Relaxed structures from a DFT study of pyridine adsorbed on bare anatase TiO2(101)

They can include metastable forms and reference structures, such as a clean host or a free molecule. Learned potentials proposed many of the starting structures, and made any amorphous part.

A slab (C5H5NO96Ti48), relaxed in r2SCAN+rVV10 with the first 36 atoms held:
155
Lattice="11.3252 0 0 0 10.2475 0 0 0 34" pbc="T T F"
O 3.773 1.525 5
O 7.548 1.525 5
O 11.323 1.525 5
O 1.885 6.649 5
O 5.661 6.649 5
O 9.436 6.649 5
O 1.886 3.627 5.66
O 5.661 3.627 5.66
O 9.436 3.627 5.66
O 3.773 8.751 5.66
O 7.548 8.751 5.66
O 11.323 8.751 5.66
Ti 3.774 3.12 5.878
Ti 7.549 3.12 5.878
Ti 11.324 3.12 5.878
Ti 1.886 8.243 5.878
Ti 5.661 8.243 5.878
Ti 9.436 8.243 5.878
Ti 3.773 0.345 6.408
Ti 7.548 0.345 6.408
Ti 11.323 0.345 6.408
O 3.773 5.083 6.402
O 7.548 5.083 6.402
O 11.323 5.083 6.402
Ti 1.885 5.469 6.408
Ti 5.66 5.469 6.408
Ti 9.435 5.469 6.408
O 1.886 10.207 6.402
O 5.661 10.207 6.402
O 9.436 10.207 6.402
O 3.773 2.171 7.378
O 7.549 2.171 7.378
O 11.324 2.171 7.378
O 1.886 7.295 7.378
O 5.661 7.295 7.378
O 9.436 7.295 7.378
O 7.548 10.165 8.449
O 1.886 5.036 8.458
O 5.66 5.039 8.451
O 9.437 5.039 8.452
O 3.773 10.166 8.451
O 11.324 10.166 8.45
Ti 0 1.672 9.32
Ti 3.773 1.671 9.321
Ti 7.549 1.672 9.32
Ti 1.886 6.779 9.319
Ti 5.66 6.794 9.322
Ti 9.436 6.793 9.322
O 1.886 2.069 9.373
O 5.661 2.071 9.37
O 9.436 2.071 9.37
O 0 7.19 9.372
O 3.772 7.191 9.372
O 7.548 7.192 9.369
O -0.001 3.564 9.95
O 3.774 3.564 9.949
O 7.549 3.565 9.948
O 1.886 8.688 9.938
O 5.66 8.688 9.938
O 9.437 8.688 9.938
Ti 1.887 3.944 10.017
Ti 5.661 3.952 9.991
Ti 9.437 3.951 9.992
Ti 0.002 9.072 9.986
Ti 3.769 9.073 9.988
Ti 7.549 9.073 9.985
O 0.002 0.611 10.845
O 3.77 0.612 10.846
O 7.549 0.608 10.841
O 1.885 5.727 10.848
O 5.662 5.733 10.843
O 9.434 5.732 10.845
O 1.888 3.516 11.987
O 5.655 3.529 11.962
O 9.443 3.527 11.963
O 3.774 8.656 11.954
O 7.548 8.653 11.953
O 11.323 8.656 11.951
Ti 0.002 0.196 12.804
Ti 3.771 0.195 12.808
Ti 7.55 0.191 12.806
Ti 1.886 5.285 12.812
Ti 5.659 5.313 12.815
Ti 9.434 5.311 12.814
O 1.887 0.578 12.873
O 5.66 0.58 12.859
O 9.438 0.575 12.861
O 3.772 5.694 12.858
O 7.548 5.695 12.86
O 11.323 5.692 12.86
O 7.551 2.071 13.422
O 1.886 7.193 13.419
O 5.66 7.192 13.427
O 9.436 7.192 13.427
O 3.775 2.063 13.471
O 11.324 2.064 13.456
Ti 5.662 2.471 13.483
Ti 9.436 2.47 13.487
Ti 0.005 7.585 13.463
Ti 3.765 7.587 13.469
Ti 7.548 7.594 13.474
Ti 1.886 2.455 13.568
O 0.006 9.344 14.343
O 3.769 9.344 14.343
O 7.547 9.346 14.343
O 1.887 4.234 14.367
O 5.656 4.231 14.355
O 9.43 4.224 14.355
O 5.713 1.991 15.425
O 9.424 1.975 15.435
O 0.004 7.098 15.408
O 3.768 7.103 15.416
O 7.546 7.096 15.425
O 1.866 1.982 15.501
Ti 11.318 8.939 16.35
Ti 1.883 3.788 16.397
Ti 5.651 3.811 16.396
Ti 9.433 3.805 16.396
O 3.772 4.204 16.399
O 7.543 4.194 16.404
O 11.317 4.198 16.394
Ti 7.552 8.921 16.385
Ti 3.772 8.952 16.359
O 1.879 9.338 16.411
O 5.673 9.313 16.375
O 9.435 9.324 16.356
Ti 5.678 1.027 16.909
Ti 9.427 1.027 16.935
Ti 7.546 6.148 16.923
Ti 0 6.15 16.905
Ti 3.762 6.169 16.92
O 3.806 0.549 17.067
Ti 1.871 1.01 17.098
O 9.433 5.647 17.149
O 7.556 0.509 17.179
O 11.302 0.511 17.184
O 1.88 5.669 17.153
O 5.657 5.654 17.158
O 5.637 2.621 17.807
O 9.434 2.63 17.81
O 1.884 2.694 17.848
O 3.768 7.776 17.788
O 7.56 7.75 17.801
O 11.294 7.756 17.779
H 1.033 8.884 19.16
N 2.184 0.351 19.252
H 3.399 1.995 19.507
C 1.702 9.467 19.78
C 3.034 1.091 19.979
C 2.046 9.041 21.054
C 3.429 0.729 21.254
H 1.63 8.118 21.434
H 4.122 1.357 21.797
C 2.926 9.804 21.804
H 3.219 9.492 22.799

A slab (C5H5NO96Ti48), relaxed in r2SCAN+rVV10 with the first 36 atoms held:
155
Lattice="11.3252 0 0 0 10.2475 0 0 0 34" pbc="T T F"
O 3.773 1.525 5
O 7.548 1.525 5
O 11.323 1.525 5
O 1.885 6.649 5
O 5.661 6.649 5
O 9.436 6.649 5
O 1.886 3.627 5.66
O 5.661 3.627 5.66
O 9.436 3.627 5.66
O 3.773 8.751 5.66
O 7.548 8.751 5.66
O 11.323 8.751 5.66
Ti 3.774 3.12 5.878
Ti 7.549 3.12 5.878
Ti 11.324 3.12 5.878
Ti 1.886 8.243 5.878
Ti 5.661 8.243 5.878
Ti 9.436 8.243 5.878
Ti 3.773 0.345 6.408
Ti 7.548 0.345 6.408
Ti 11.323 0.345 6.408
O 3.773 5.083 6.402
O 7.548 5.083 6.402
O 11.323 5.083 6.402
Ti 1.885 5.469 6.408
Ti 5.66 5.469 6.408
Ti 9.435 5.469 6.408
O 1.886 10.207 6.402
O 5.661 10.207 6.402
O 9.436 10.207 6.402
O 3.773 2.171 7.378
O 7.549 2.171 7.378
O 11.324 2.171 7.378
O 1.886 7.295 7.378
O 5.661 7.295 7.378
O 9.436 7.295 7.378
O 7.548 10.165 8.449
O 1.886 5.035 8.458
O 5.66 5.039 8.451
O 9.437 5.039 8.452
O 3.774 10.166 8.451
O 11.324 10.166 8.45
Ti 0 1.671 9.32
Ti 3.773 1.671 9.32
Ti 7.549 1.671 9.32
Ti 1.886 6.779 9.319
Ti 5.66 6.794 9.322
Ti 9.436 6.793 9.321
O 1.886 2.069 9.373
O 5.661 2.071 9.37
O 9.437 2.071 9.37
O 0 7.19 9.372
O 3.772 7.191 9.372
O 7.549 7.192 9.369
O -0.001 3.563 9.95
O 3.774 3.564 9.949
O 7.549 3.565 9.948
O 1.886 8.688 9.938
O 5.66 8.688 9.938
O 9.437 8.688 9.937
Ti 1.887 3.943 10.017
Ti 5.661 3.952 9.991
Ti 9.437 3.951 9.992
Ti 0.002 9.072 9.985
Ti 3.769 9.072 9.988
Ti 7.549 9.073 9.984
O 0.003 0.611 10.844
O 3.77 0.612 10.846
O 7.55 0.608 10.841
O 1.885 5.727 10.849
O 5.662 5.733 10.843
O 9.434 5.732 10.845
O 1.888 3.515 11.988
O 5.655 3.529 11.962
O 9.444 3.527 11.963
O 3.774 8.656 11.953
O 7.549 8.652 11.953
O 11.323 8.655 11.951
Ti 0.003 0.196 12.804
Ti 3.771 0.195 12.807
Ti 7.55 0.19 12.806
Ti 1.886 5.284 12.812
Ti 5.659 5.313 12.815
Ti 9.434 5.31 12.814
O 1.887 0.578 12.873
O 5.66 0.579 12.858
O 9.439 0.574 12.861
O 3.772 5.693 12.858
O 7.548 5.695 12.86
O 11.324 5.691 12.86
O 7.552 2.071 13.422
O 1.886 7.192 13.418
O 5.66 7.192 13.427
O 9.436 7.191 13.427
O 3.775 2.062 13.472
O 11.324 2.064 13.456
Ti 5.663 2.47 13.483
Ti 9.436 2.469 13.487
Ti 0.005 7.585 13.463
Ti 3.765 7.586 13.468
Ti 7.548 7.593 13.473
Ti 1.886 2.454 13.568
O 0.007 9.344 14.342
O 3.769 9.343 14.343
O 7.547 9.346 14.342
O 1.887 4.233 14.368
O 5.656 4.23 14.355
O 9.431 4.224 14.356
O 5.714 1.99 15.425
O 9.424 1.974 15.436
O 0.006 7.098 15.408
O 3.768 7.102 15.415
O 7.546 7.095 15.424
O 1.866 1.982 15.501
Ti 11.318 8.938 16.35
Ti 1.884 3.787 16.397
Ti 5.651 3.81 16.396
Ti 9.434 3.805 16.396
O 3.773 4.203 16.4
O 7.543 4.193 16.404
O 11.318 4.197 16.394
Ti 7.553 8.92 16.385
Ti 3.772 8.952 16.357
O 1.878 9.337 16.411
O 5.673 9.312 16.375
O 9.435 9.324 16.355
Ti 5.678 1.026 16.909
Ti 9.427 1.027 16.935
Ti 0.001 6.149 16.904
Ti 7.546 6.148 16.923
Ti 3.763 6.169 16.92
O 3.806 0.549 17.065
Ti 1.871 1.009 17.099
O 9.433 5.647 17.149
O 7.556 0.508 17.178
O 11.302 0.51 17.185
O 1.881 5.668 17.153
O 5.657 5.654 17.158
O 5.637 2.62 17.806
O 9.434 2.629 17.81
O 1.885 2.693 17.848
O 7.56 7.75 17.801
O 3.768 7.776 17.787
O 11.293 7.755 17.778
H 1.06 8.865 19.148
N 2.19 0.345 19.25
H 3.386 2.002 19.513
C 1.725 9.451 19.77
C 3.034 1.089 19.98
C 2.082 9.017 21.038
C 3.443 0.719 21.247
H 1.68 8.084 21.412
H 4.132 1.35 21.792
C 2.958 9.783 21.789
H 3.263 9.464 22.779

A slab (C5H5NO96Ti48), relaxed in r2SCAN+rVV10 with the first 36 atoms held:
155
Lattice="11.3252 0 0 0 10.2475 0 0 0 34" pbc="T T F"
O 3.773 1.525 5
O 7.548 1.525 5
O 11.323 1.525 5
O 1.885 6.649 5
O 5.661 6.649 5
O 9.436 6.649 5
O 1.886 3.627 5.66
O 5.661 3.627 5.66
O 9.436 3.627 5.66
O 3.773 8.751 5.66
O 7.548 8.751 5.66
O 11.323 8.751 5.66
Ti 3.774 3.12 5.878
Ti 7.549 3.12 5.878
Ti 11.324 3.12 5.878
Ti 1.886 8.243 5.878
Ti 5.661 8.243 5.878
Ti 9.436 8.243 5.878
Ti 3.773 0.345 6.408
Ti 7.548 0.345 6.408
Ti 11.323 0.345 6.408
O 3.773 5.083 6.402
O 7.548 5.083 6.402
O 11.323 5.083 6.402
Ti 1.885 5.469 6.408
Ti 5.66 5.469 6.408
Ti 9.435 5.469 6.408
O 1.886 10.207 6.402
O 5.661 10.207 6.402
O 9.436 10.207 6.402
O 3.773 2.171 7.378
O 7.549 2.171 7.378
O 11.324 2.171 7.378
O 1.886 7.295 7.378
O 5.661 7.295 7.378
O 9.436 7.295 7.378
O 3.774 10.165 8.449
O 1.885 5.039 8.451
O 5.662 5.039 8.451
O 9.436 5.035 8.458
O 7.549 10.166 8.451
O 11.324 10.166 8.451
Ti 3.774 1.671 9.32
Ti 7.55 1.671 9.32
Ti 11.323 1.671 9.32
Ti 1.886 6.793 9.321
Ti 5.663 6.793 9.322
Ti 9.437 6.779 9.318
O 1.886 2.071 9.37
O 5.662 2.071 9.37
O 9.437 2.069 9.372
O 3.774 7.192 9.37
O 7.551 7.19 9.373
O 11.323 7.19 9.372
O 3.774 3.564 9.948
O 7.549 3.563 9.949
O 11.324 3.563 9.95
O 1.886 8.688 9.938
O 5.663 8.688 9.938
O 9.437 8.688 9.938
Ti 9.436 3.943 10.017
Ti 1.886 3.951 9.991
Ti 5.662 3.952 9.991
Ti 3.774 9.073 9.985
Ti 7.553 9.073 9.988
Ti 11.32 9.072 9.987
O 3.774 0.608 10.841
O 7.553 0.612 10.845
O 11.321 0.612 10.845
O 1.889 5.732 10.844
O 5.661 5.732 10.844
O 9.438 5.726 10.848
O 1.88 3.526 11.963
O 5.668 3.527 11.963
O 9.436 3.515 11.988
O 0.001 8.657 11.952
O 3.775 8.653 11.953
O 7.549 8.657 11.954
Ti 3.775 0.19 12.806
Ti 7.553 0.195 12.807
Ti 11.322 0.196 12.806
Ti 1.889 5.311 12.813
Ti 5.664 5.312 12.814
Ti 9.438 5.284 12.809
O 1.885 0.576 12.86
O 5.664 0.578 12.859
O 9.437 0.58 12.872
O 0 5.691 12.859
O 3.776 5.695 12.859
O 7.552 5.692 12.859
O 3.774 2.07 13.425
O 1.888 7.192 13.425
O 5.664 7.192 13.426
O 9.438 7.192 13.415
O 0 2.064 13.464
O 7.55 2.063 13.467
Ti 1.888 2.47 13.487
Ti 5.662 2.47 13.486
Ti 3.776 7.593 13.473
Ti 7.558 7.587 13.467
Ti 11.318 7.585 13.464
Ti 9.437 2.453 13.57
O 3.776 9.346 14.342
O 7.56 9.345 14.345
O 11.315 9.345 14.344
O 1.892 4.225 14.354
O 5.665 4.228 14.355
O 9.438 4.233 14.367
O 1.91 1.979 15.434
O 5.629 1.984 15.43
O 3.776 7.096 15.423
O 7.558 7.101 15.412
O 11.32 7.1 15.407
O 9.442 1.981 15.506
Ti 1.89 3.806 16.395
Ti 5.669 3.808 16.395
Ti 9.441 3.788 16.39
O 0.006 4.199 16.39
O 3.779 4.195 16.4
O 7.551 4.201 16.398
Ti 0.007 8.944 16.354
Ti 3.775 8.922 16.384
Ti 7.548 8.949 16.359
O 1.893 9.322 16.36
O 5.656 9.317 16.368
O 9.442 9.336 16.425
Ti 1.899 1.029 16.932
Ti 5.651 1.029 16.923
Ti 3.778 6.149 16.922
Ti 0 6.154 16.904
Ti 7.559 6.161 16.911
O 7.522 0.536 17.113
Ti 9.445 1.012 17.11
O 1.891 5.649 17.149
O 0.026 0.522 17.154
O 3.774 0.509 17.179
O 5.666 5.652 17.152
O 9.442 5.67 17.153
O 1.887 2.63 17.809
O 5.674 2.627 17.808
O 9.448 2.699 17.848
O 0.026 7.758 17.778
O 3.773 7.751 17.799
O 7.542 7.766 17.784
H 9.659 8.616 18.879
N 9.309 0.361 19.296
C 9.426 9.323 19.66
H 8.932 2.289 19.894
C 9.017 1.267 20.241
C 9.264 8.905 20.971
H 9.37 7.854 21.207
C 8.839 0.926 21.57
C 8.966 9.843 21.945
H 8.604 1.697 22.291
H 8.832 9.546 22.978

A slab (C5H5NO96Ti48), relaxed in r2SCAN+rVV10 with the first 36 atoms held:
155
Lattice="11.3252 0 0 0 10.2475 0 0 0 34" pbc="T T F"
O 3.773 1.525 5
O 7.548 1.525 5
O 11.323 1.525 5
O 1.885 6.649 5
O 5.661 6.649 5
O 9.436 6.649 5
O 1.886 3.627 5.66
O 5.661 3.627 5.66
O 9.436 3.627 5.66
O 3.773 8.751 5.66
O 7.548 8.751 5.66
O 11.323 8.751 5.66
Ti 3.774 3.12 5.878
Ti 7.549 3.12 5.878
Ti 11.324 3.12 5.878
Ti 1.886 8.243 5.878
Ti 5.661 8.243 5.878
Ti 9.436 8.243 5.878
Ti 3.773 0.345 6.408
Ti 7.548 0.345 6.408
Ti 11.323 0.345 6.408
O 3.773 5.083 6.402
O 7.548 5.083 6.402
O 11.323 5.083 6.402
Ti 1.885 5.469 6.408
Ti 5.66 5.469 6.408
Ti 9.435 5.469 6.408
O 1.886 10.207 6.402
O 5.661 10.207 6.402
O 9.436 10.207 6.402
O 3.773 2.171 7.378
O 7.549 2.171 7.378
O 11.324 2.171 7.378
O 1.886 7.295 7.378
O 5.661 7.295 7.378
O 9.436 7.295 7.378
O 1.886 5.042 8.448
O 9.436 5.043 8.45
O 5.661 5.042 8.451
O 3.775 10.163 8.451
O 7.548 10.159 8.459
O 11.322 10.163 8.452
Ti 3.775 1.67 9.321
Ti 7.549 1.655 9.319
Ti 11.324 1.669 9.321
Ti 1.886 6.796 9.32
Ti 5.662 6.795 9.321
Ti 9.435 6.796 9.32
O 1.886 2.069 9.369
O 5.663 2.067 9.372
O 9.435 2.067 9.372
O 3.773 7.195 9.37
O 7.549 7.193 9.372
O 11.324 7.195 9.37
O 3.775 3.565 9.938
O 7.549 3.565 9.938
O 11.323 3.565 9.937
O 1.886 8.689 9.948
O 5.661 8.688 9.95
Ti 1.886 3.95 9.985
Ti 5.666 3.949 9.989
Ti 9.432 3.948 9.986
O 9.436 8.687 9.95
Ti 3.774 9.076 9.991
Ti 7.548 9.068 10.018
Ti 11.323 9.075 9.992
O 0.001 0.609 10.845
O 3.773 0.61 10.844
O 7.55 0.604 10.849
O 1.886 5.732 10.841
O 5.665 5.736 10.846
O 9.433 5.735 10.844
O 1.887 3.529 11.953
O 5.661 3.533 11.954
O 9.438 3.532 11.951
O 7.547 8.64 11.988
O 3.78 8.653 11.963
O 11.317 8.652 11.963
Ti 0.001 0.188 12.814
Ti 3.776 0.19 12.815
Ti 7.549 0.162 12.812
Ti 1.885 5.315 12.806
Ti 5.665 5.319 12.808
Ti 9.433 5.32 12.804
O 1.888 0.572 12.86
O 5.664 0.571 12.859
O 9.437 0.568 12.86
O 3.775 5.704 12.859
O 7.548 5.703 12.873
O 11.322 5.699 12.861
O 0 2.068 13.427
O 3.775 2.069 13.427
O 7.55 2.07 13.419
O 1.884 7.195 13.423
Ti 1.888 2.47 13.474
Ti 5.67 2.464 13.469
Ti 9.43 2.462 13.463
O 5.661 7.187 13.472
O 9.437 7.188 13.456
Ti -0.001 7.594 13.487
Ti 3.773 7.595 13.483
Ti 7.549 7.579 13.569
O 1.889 4.223 14.343
O 5.667 4.221 14.343
O 9.43 4.221 14.342
O 0.005 9.348 14.356
O 3.779 9.355 14.356
O 7.548 9.358 14.367
O 1.89 1.973 15.425
O 5.667 1.98 15.417
O 9.431 1.975 15.408
O 0.012 7.1 15.436
O 3.724 7.115 15.426
O 7.57 7.106 15.501
Ti 9.443 3.816 16.349
Ti 1.884 3.798 16.385
Ti 5.664 3.83 16.36
O 0.001 4.202 16.356
O 3.763 4.19 16.376
O 7.558 4.215 16.411
Ti 0.002 8.93 16.396
Ti 3.785 8.936 16.396
Ti 7.552 8.912 16.397
O 1.893 9.319 16.404
O 5.663 9.328 16.4
O 9.444 9.323 16.394
Ti 1.89 1.026 16.924
Ti 5.674 1.046 16.921
Ti 9.435 1.028 16.905
Ti 0.009 6.152 16.936
Ti 3.758 6.151 16.91
O 0.003 0.524 17.149
O 5.631 5.673 17.07
Ti 7.565 6.134 17.099
O 3.779 0.531 17.159
O 7.555 0.546 17.153
O 1.88 5.634 17.179
O 9.46 5.635 17.185
O 1.876 2.628 17.801
O 9.468 2.633 17.779
O 5.669 2.653 17.788
O 3.799 7.745 17.808
O 0.002 7.754 17.811
O 7.551 7.819 17.848
H 8.425 3.772 19.164
N 7.262 5.478 19.254
H 6.035 7.114 19.507
C 7.76 4.356 19.787
C 6.414 6.218 19.984
C 7.434 3.94 21.07
C 6.037 5.864 21.266
H 7.864 3.024 21.454
C 6.557 4.703 21.822
H 5.345 6.492 21.811
H 6.279 4.399 22.824
